Relaxed point defects in Sr3Mg4Si4 (Immm)

Each is one defect in a periodic cell, named by the atoms that it adds and removes. Nearby atoms may have rearranged, and its site needn't be the most stable one. Unless it was free, the lattice is the bulk crystal's, which may come from another functional.

One interstitial N atom (Mg20NSi20Sr15, net moment 0.7 μB), relaxed in r2SCAN with the lattice free:
56
Lattice="9.2385 7.3757 0.0393 2.3084 11.1054 7.7785 -2.3096 -11.0235 7.6587" pbc="T T T"
Sr 9.017 7.277 0.139
N 6.955 5.699 1.028
Sr 4.798 3.82 1.793
Mg 2.38 1.532 2.665
Mg 6.946 6.023 2.966
Si 4.628 -0.004 3.363
Si 0.037 0.072 3.443
Si 4.62 7.438 3.454
Si 2.348 3.73 4.392
Si 6.945 3.663 4.434
Mg 0.038 -5.14 5.049
Mg 0.014 -2.179 5.123
Mg 4.635 -2.2 5.072
Mg 4.621 2.216 5.077
Mg 4.66 5.174 5.133
Mg 9.243 12.531 5.103
Mg 4.573 9.613 5.162
Mg 9.271 9.608 5.165
Sr 2.361 7.303 5.803
Sr 2.322 0.01 5.924
Sr 6.95 0.047 5.923
Sr 6.915 7.466 6.005
Si 9.226 15.824 7.421
Si 0.048 -8.595 7.701
Si 0.104 -6.102 7.67
Si -0.008 -1.223 7.735
Si 4.641 -1.197 7.741
Si 4.631 1.288 7.722
Sr 2.316 3.695 7.742
Sr 6.95 3.724 7.74
Si 9.239 13.422 7.73
Sr 2.546 -3.755 7.78
Si 4.564 6.177 7.776
Si 4.519 8.676 7.781
Si 9.24 8.665 7.792
Sr 6.899 11.087 7.796
Sr 6.968 0.046 9.543
Sr 2.131 7.57 9.537
Sr 2.306 0.022 9.555
Sr 6.897 7.438 9.569
Mg 0.051 -5.138 10.293
Mg -0.009 -2.163 10.326
Mg 4.613 2.238 10.329
Mg 4.639 -2.101 10.402
Mg 4.538 5.252 10.358
Mg 4.584 9.644 10.437
Mg 9.231 9.607 10.427
Mg 9.242 12.559 10.438
Si 6.925 3.676 11.013
Si 2.286 3.719 11.095
Si 4.604 0.073 12.115
Si 4.616 7.439 12.124
Si 9.207 7.412 12.132
Mg 6.905 5.891 12.626
Mg 2.238 1.51 12.831
Sr 4.552 3.627 13.492

One interstitial H atom (HMg24Si24Sr18), relaxed in r2SCAN with the lattice free:
67
Lattice="0 -14.7823 0.001 -6.9539 11.0863 7.6534 -6.9539 -11.0863 -7.6534" pbc="T T T"
Sr -6.956 -18.476 -7.648
Sr -6.956 -22.184 -5.845
Sr -6.956 -14.769 -5.789
Mg -9.281 -9.601 -5.063
Mg -4.632 -9.601 -5.063
Mg -9.261 -19.966 -5.037
Mg -4.652 -19.966 -5.037
Mg -9.268 -16.989 -5.02
Mg -4.645 -16.989 -5.02
Mg -9.29 -12.573 -5.047
Mg -4.623 -12.573 -5.047
Si -6.956 -18.474 -4.316
Si -6.956 -11.092 -4.336
Si -9.312 -14.776 -3.355
Si -4.601 -14.776 -3.355
Si -9.28 -7.397 -3.33
Si -4.632 -7.397 -3.33
Mg -6.956 -8.873 -2.631
Mg -6.956 -5.918 -2.622
Mg -6.956 -16.199 -2.465
Mg -6.956 -13.363 -2.471
Sr -9.264 -11.064 -1.841
Sr -4.648 -11.064 -1.841
Sr -9.265 -3.722 -1.821
Sr -4.648 -3.722 -1.821
H -6.956 -14.781 -1.111
Sr -9.158 -14.781 -0.055
Sr -4.755 -14.781 -0.055
Si -11.586 -12.33 -0.018
Si -2.327 -12.33 -0.018
Si -6.956 -12.207 -0.001
Si -11.596 -9.84 -0.013
Si -6.956 -9.754 0.014
Si -2.317 -9.84 -0.013
Sr -9.275 -7.394 0.003
Sr -4.638 -7.394 0.003
Si -6.956 -5.032 0.022
Si -11.601 -4.944 0.003
Si -2.312 -4.944 0.003
Si -6.956 -2.575 0.006
Si -11.589 -2.453 -0.003
Si -2.324 -2.453 -0.003
Sr -0.003 -0.002 -0.003
Sr -9.276 -11.066 1.81
Sr -4.637 -11.066 1.81
Sr -9.274 -3.718 1.819
Sr -4.639 -3.718 1.819
Mg -6.956 -8.865 2.62
Mg -6.956 -5.921 2.627
Mg -6.956 -1.508 2.61
Mg -6.956 1.508 2.603
Si -9.284 -7.4 3.326
Si -4.629 -7.4 3.326
Si -9.261 0.008 3.296
Si -4.652 0.008 3.296
Si -6.956 -3.707 4.343
Si -6.956 3.706 4.335
Mg -9.29 -5.186 5.035
Mg -4.623 -5.186 5.035
Mg -9.282 -2.211 5.019
Mg -4.631 -2.211 5.019
Mg -9.266 2.207 5.019
Mg -4.647 2.207 5.019
Mg -9.271 5.186 5.034
Mg -4.642 5.186 5.034
Sr -6.956 -0.009 5.82
Sr -6.956 7.399 5.841

One interstitial C atom (CMg24Si24Sr18, net moment 0.7 μB), relaxed in r2SCAN with the lattice free:
67
Lattice="-0.0001 -14.8506 0.0034 -6.9566 11.1364 7.6523 -6.9568 -11.1363 -7.6523" pbc="T T T"
Sr -6.969 -22.236 -5.878
Sr -6.969 -14.887 -5.859
Mg -4.605 -20.059 -5.063
Mg -9.281 -17.085 -5.043
Mg -4.657 -17.085 -5.043
Mg -9.278 -12.634 -5.01
Mg -4.66 -12.634 -5.01
Mg -9.326 -9.627 -5.033
Mg -4.612 -9.627 -5.033
Si -6.969 -18.576 -4.366
Si -6.969 -11.129 -4.288
Si -9.31 -7.391 -3.36
Si -4.628 -7.391 -3.36
Si -9.288 -14.89 -3.337
Si -4.65 -14.89 -3.337
Mg -6.969 -13.483 -2.719
Mg -6.969 -8.793 -2.745
Mg -6.969 -16.385 -2.621
Mg -2.376 -13.356 -2.599
Mg -6.969 -5.896 -2.639
Sr -9.162 -11.141 -1.775
Sr -4.776 -11.141 -1.775
Sr -9.299 -3.71 -1.826
Sr -4.639 -3.71 -1.826
Si -6.969 -12.897 0.003
Si -11.545 -12.398 0.008
Si -2.392 -12.398 0.008
C -6.969 -11.14 -0.005
Si -11.545 -9.881 -0.018
Si -2.392 -9.881 -0.018
Si -6.969 -9.382 -0.012
Sr -9.342 -7.31 -0.021
Sr -4.596 -7.31 -0.021
Si -11.616 -4.965 -0.019
Si -6.969 -4.958 -0.01
Si -2.322 -4.965 -0.019
Si -11.616 -2.463 0.006
Si -6.969 -2.471 -0.003
Si -2.322 -2.463 0.006
Sr -9.342 -0.119 0.008
Sr -4.596 -0.119 0.008
Sr -0.012 0.003 0.015
Sr -9.162 -11.138 1.765
Sr -4.776 -11.138 1.765
Sr -9.299 -3.719 1.813
Sr -4.639 -3.719 1.813
Mg -2.376 -8.923 2.589
Mg -6.969 -5.894 2.612
Mg -6.969 -1.533 2.626
Mg -6.969 -8.796 2.71
Mg -6.969 1.364 2.732
Si -9.287 -7.389 3.327
Si -4.65 -7.39 3.327
Si -9.31 -0.038 3.347
Si -4.628 -0.038 3.347
Si -6.969 3.701 4.275
Si -6.969 -3.703 4.357
Mg -9.28 -5.194 5.034
Mg -4.657 -5.194 5.034
Mg -9.326 2.199 5.02
Mg -4.612 2.199 5.02
Mg -9.278 5.206 4.997
Mg -4.66 5.206 4.997
Mg -4.605 -2.22 5.053
Sr -6.969 7.458 5.846
Sr -6.969 -0.043 5.869
Sr -6.969 3.704 7.625

One interstitial B atom (BMg24Si24Sr18), relaxed in r2SCAN with the lattice free:
67
Lattice="0 -14.8086 0.002 -7.0096 11.1055 7.6398 -7.0097 -11.1055 -7.6398" pbc="T T T"
Sr -7.007 -22.184 -5.872
Sr -7.007 -14.835 -5.861
Mg -9.354 -19.995 -5.046
Mg -4.659 -19.995 -5.046
Mg -9.33 -17.023 -5.03
Mg -4.684 -17.023 -5.03
Mg -9.336 -12.606 -5.018
Mg -4.677 -12.606 -5.018
Mg -9.36 -9.611 -5.034
Mg -4.654 -9.611 -5.034
Si -7.007 -18.513 -4.354
Si -7.007 -11.106 -4.307
Si -9.345 -14.825 -3.325
Si -4.668 -14.825 -3.325
Si -9.354 -7.389 -3.343
Si -4.659 -7.389 -3.343
Mg -7.007 -13.398 -2.729
Mg -7.007 -8.816 -2.747
Mg -7.007 -16.321 -2.612
Mg -7.007 -5.891 -2.625
Sr -9.303 -11.11 -1.8
Sr -4.71 -11.11 -1.8
Sr -9.347 -3.699 -1.821
Sr -4.666 -3.699 -1.821
Si -7.007 -12.962 -0.005
Si -11.65 -12.365 -0.007
Si -2.364 -12.365 -0.007
B -7.007 -11.107 -0.013
Si -11.65 -9.85 -0.019
Si -2.364 -9.85 -0.019
Si -7.007 -9.253 -0.022
Sr -9.439 -7.276 -0.022
Sr -4.574 -7.276 -0.022
Si -11.691 -4.95 -0.02
Si -7.007 -4.946 -0.017
Si -2.323 -4.95 -0.02
Si -11.691 -2.456 -0.008
Si -7.007 -2.46 -0.011
Si -2.323 -2.456 -0.008
Sr -9.439 -0.13 -0.007
Sr -4.574 -0.13 -0.007
Sr -9.303 -11.105 1.774
Sr -4.71 -11.105 1.774
Sr -9.347 -3.707 1.793
Sr -4.666 -3.707 1.793
Mg -7.007 -5.894 2.585
Mg -7.007 -1.516 2.596
Mg -7.007 -8.817 2.703
Mg -7.007 1.41 2.718
Si -9.345 -7.39 3.298
Si -4.668 -7.39 3.298
Si -9.354 -0.018 3.314
Si -4.659 -0.018 3.314
Si -7.007 -3.701 4.327
Si -7.007 3.7 4.278
Mg -9.329 -5.192 5.004
Mg -4.684 -5.192 5.004
Mg -9.354 -2.219 5.019
Mg -4.659 -2.219 5.019
Mg -9.359 2.205 5.006
Mg -4.654 2.205 5.006
Mg -9.336 5.2 4.989
Mg -4.677 5.2 4.989
Sr -7.007 -0.031 5.845
Sr -7.007 7.429 5.832
Sr -7.007 -3.703 7.639
Sr -7.007 3.699 7.614

One interstitial Co atom (CoMg24Si24Sr18, net moment 0.6 μB), relaxed in r2SCAN with the lattice free:
67
Lattice="0 -14.7453 -0.0001 -7.033 11.059 7.6533 -7.033 -11.059 -7.6533" pbc="T T T"
Sr -7.037 -18.412 -7.641
Sr -7.037 -11.069 -7.564
Sr -7.037 -22.075 -5.813
Sr -7.037 -14.78 -5.841
Mg -9.391 -19.902 -5.025
Mg -4.682 -19.902 -5.025
Mg -9.4 -16.94 -5.034
Mg -4.674 -16.94 -5.034
Mg -9.366 -12.559 -5.027
Mg -4.708 -12.559 -5.027
Mg -9.356 -9.563 -5.016
Mg -4.718 -9.563 -5.016
Si -7.037 -18.421 -4.344
Si -7.037 -11.059 -4.174
Si -9.41 -14.776 -3.32
Si -4.663 -14.776 -3.32
Si -9.404 -7.333 -3.322
Si -4.67 -7.333 -3.322
Mg -7.037 -16.27 -2.606
Mg -7.037 -13.376 -2.627
Mg -7.037 -8.737 -2.621
Mg -7.037 -5.837 -2.604
Sr -9.611 -11.061 -1.873
Sr -4.463 -11.061 -1.873
Co -7.037 -11.057 -1.819
Sr -9.391 -3.679 -1.806
Sr -4.683 -3.679 -1.806
Si -11.755 -12.306 0.027
Si -7.037 -12.334 0.018
Si -2.319 -12.306 0.027
Si -11.748 -9.797 0.017
Si -7.037 -9.778 0.018
Si -2.326 -9.797 0.017
Sr -9.391 -7.333 -0.01
Sr -4.682 -7.333 -0.01
Si -11.723 -4.932 -0.001
Si -7.037 -4.928 0.002
Si -2.351 -4.932 -0.001
Si -11.728 -2.439 0.009
Si -7.037 -2.435 0.004
Si -2.345 -2.439 0.009
Sr -9.398 -0.032 -0.002
Sr -4.676 -0.032 -0.002
Sr -9.397 -11.052 1.818
Sr -4.677 -11.052 1.818
Sr -9.375 -3.686 1.808
Sr -4.698 -3.686 1.808
Mg -7.037 -8.871 2.62
Mg -7.037 -5.89 2.609
Mg -7.037 -1.477 2.608
Mg -7.037 1.509 2.618
Si -9.365 -7.374 3.299
Si -4.708 -7.374 3.299
Si -9.351 0.012 3.308
Si -4.723 0.012 3.308
Si -7.037 -3.703 4.344
Si -7.037 3.71 4.36
Mg -9.372 -5.193 5.032
Mg -4.701 -5.193 5.032
Mg -9.317 -2.237 5.03
Mg -4.757 -2.237 5.03
Mg -9.328 2.248 5.028
Mg -4.746 2.248 5.028
Mg -9.379 5.2 5.029
Mg -4.694 5.2 5.029
Sr -7.037 0.01 5.847
Sr -7.037 7.374 5.85
